Relaxed surfaces of ZrIn2 (I41/amd)

Miller indices refer to the conventional cell with roughly a = 4.4 Å, c = 27.4 Å. A slab's termination, or an adsorbate's site, needn't be the most stable one. Unless it was free, the lattice is the bulk crystal's, which may come from another functional.

A (001) slab with H added as an adsorbate (1 H, 16 In and 8 Zr atoms), relaxed in r2SCAN with the first 12 atoms held:
25
Lattice="4.4065 4.4065 0 -4.4065 4.4065 0 0 0 26.6611" pbc="T T F"
In 0 0 6.122
In 0 4.406 6.122
Zr -2.203 2.203 6.619
Zr 2.203 2.203 6.619
In -2.203 4.406 8.641
In 2.203 4.406 8.641
In 0 2.203 8.652
In 0 6.61 8.652
Zr -2.203 2.203 10.802
Zr 2.203 2.203 10.802
In 0 0 11.044
In 0 4.406 11.044
In 0 2.198 13.11
In 0 6.616 13.106
Zr -2.182 4.409 13.366
Zr 2.182 4.409 13.366
In 0 8.757 15.409
In 0 4.464 15.523
In -2.147 2.207 15.55
In 2.147 2.207 15.55
Zr -2.373 4.405 17.591
Zr 2.373 4.405 17.591
In 0 6.458 18.029
In 0 2.544 18.171
H 0 0.488 18.279

A (001) slab with H added as an adsorbate (1 H, 16 In and 8 Zr atoms), relaxed in r2SCAN with the first 12 atoms held:
25
Lattice="4.4065 4.4065 0 -4.4065 4.4065 0 0 0 26.6611" pbc="T T F"
In 0 0 6.122
In 0 4.406 6.122
Zr -2.203 2.203 6.619
Zr 2.203 2.203 6.619
In -2.203 4.406 8.641
In 2.203 4.406 8.641
In 0 2.203 8.652
In 0 6.61 8.652
Zr -2.203 2.203 10.802
Zr 2.203 2.203 10.802
In 0 0 11.044
In 0 4.406 11.044
In 0.008 2.202 13.111
In 0.002 6.615 13.115
Zr -2.189 4.396 13.366
Zr 2.194 4.427 13.36
In 0 4.402 15.524
In -2.192 6.603 15.475
In 0.009 8.802 15.48
In -2.179 2.204 15.562
Zr 2.238 4.328 17.502
Zr -2.215 4.447 17.596
In 0.011 6.599 18.024
In -0.012 2.226 18.128
H -1.498 3.381 19.07

A (001) slab with H added as an adsorbate (1 H, 16 In and 8 Zr atoms), relaxed in r2SCAN with the first 12 atoms held:
25
Lattice="4.4065 4.4065 0 -4.4065 4.4065 0 0 0 26.6611" pbc="T T F"
In 0 0 6.122
In 0 4.406 6.122
Zr -2.203 2.203 6.619
Zr 2.203 2.203 6.619
In -2.203 4.406 8.641
In 2.203 4.406 8.641
In 0 2.203 8.652
In 0 6.61 8.652
Zr -2.203 2.203 10.802
Zr 2.203 2.203 10.802
In 0 0 11.044
In 0 4.406 11.044
In 0 2.198 13.109
In 0 6.615 13.109
Zr -2.186 4.406 13.364
Zr 2.185 4.406 13.362
In -0.001 0 15.417
In 2.203 2.204 15.545
In 0 4.406 15.517
In 2.203 6.609 15.545
Zr -2.35 4.406 17.59
Zr 2.349 4.406 17.593
In -0.001 2.395 18.08
In -0.001 6.418 18.08
H 0 0 18.329

A (001) slab with H added as an adsorbate (1 H, 16 In and 8 Zr atoms), relaxed in r2SCAN with the first 12 atoms held:
25
Lattice="4.4065 4.4065 0 -4.4065 4.4065 0 0 0 26.6611" pbc="T T F"
In 0 0 6.122
In 0 4.406 6.122
Zr -2.203 2.203 6.619
Zr 2.203 2.203 6.619
In -2.203 4.406 8.641
In 2.203 4.406 8.641
In 0 2.203 8.652
In 0 6.61 8.652
Zr -2.203 2.203 10.802
Zr 2.203 2.203 10.802
In 0 0 11.044
In 0 4.406 11.044
In 0 2.203 13.119
In 0 6.61 13.119
Zr 2.203 4.406 13.344
Zr -2.203 4.406 13.351
In -2.203 2.212 15.527
In -4.401 4.406 15.514
In -0.005 4.406 15.514
In -2.203 6.601 15.527
Zr 2.203 4.406 17.518
Zr -2.203 4.406 17.653
In 0 2.203 18.074
In 0 6.61 18.074
H -2.203 4.406 19.518

A (001) slab with N added as an adsorbate (16 In, 1 N and 8 Zr atoms), relaxed in r2SCAN with the first 12 atoms held:
25
Lattice="4.4065 4.4065 0 -4.4065 4.4065 0 0 0 26.6611" pbc="T T F"
In 0 0 6.122
In 0 4.406 6.122
Zr -2.203 2.203 6.619
Zr 2.203 2.203 6.619
In -2.203 4.406 8.641
In 2.203 4.406 8.641
In 0 2.203 8.652
In 0 6.61 8.652
Zr -2.203 2.203 10.802
Zr 2.203 2.203 10.802
In 0 0 11.044
In 0 4.406 11.044
In 0.003 2.198 13.101
In 0 6.615 13.132
Zr -2.166 4.416 13.335
Zr 2.17 4.412 13.356
In -4.388 4.405 15.4
In -2.146 2.22 15.527
In 2.165 2.294 15.614
In 0.008 4.444 15.59
Zr -2.44 4.409 17.673
Zr 3.134 5.046 17.999
In -0.036 6.433 18.007
In 0.776 3.107 18.574
N 0.494 0.89 18.764

A (001) slab with N added as an adsorbate (16 In, 1 N and 8 Zr atoms), relaxed in r2SCAN with the first 12 atoms held:
25
Lattice="4.4065 4.4065 0 -4.4065 4.4065 0 0 0 26.6611" pbc="T T F"
In 0 0 6.122
In 0 4.406 6.122
Zr -2.203 2.203 6.619
Zr 2.203 2.203 6.619
In -2.203 4.406 8.641
In 2.203 4.406 8.641
In 0 2.203 8.652
In 0 6.61 8.652
Zr -2.203 2.203 10.802
Zr 2.203 2.203 10.802
In 0 0 11.044
In 0 4.406 11.044
In 0 2.201 13.114
In 0 6.612 13.114
Zr -2.167 4.406 13.365
Zr 2.167 4.406 13.365
In 0 0 15.332
In 0 4.406 15.543
In -2.203 2.203 15.598
In 2.203 2.203 15.598
Zr -2.529 4.406 17.689
Zr 2.529 4.406 17.689
In 0 2.531 18.267
In 0 6.282 18.267
N 0 0 18.505

A (001) slab (16 In and 8 Zr atoms), relaxed in r2SCAN with the first 12 atoms held:
24
Lattice="4.4065 4.4065 0 -4.4065 4.4065 0 0 0 26.6611" pbc="T T F"
In 0 0 6.122
In 0 4.406 6.122
Zr -2.203 2.203 6.619
Zr 2.203 2.203 6.619
In -2.203 4.406 8.641
In 2.203 4.406 8.641
In 0 2.203 8.652
In 0 6.61 8.652
Zr -2.203 2.203 10.802
Zr 2.203 2.203 10.802
In 0 0 11.044
In 0 4.406 11.044
In 0.001 2.207 13.115
In 0.001 6.613 13.115
Zr -2.203 4.411 13.357
Zr 2.205 4.41 13.357
In 0.002 0.007 15.505
In -2.203 2.209 15.519
In 2.207 2.209 15.519
In 0.002 4.411 15.504
Zr -2.2 4.413 17.544
Zr 2.206 4.414 17.543
In 0.005 2.211 18.054
In 0.004 6.619 18.053
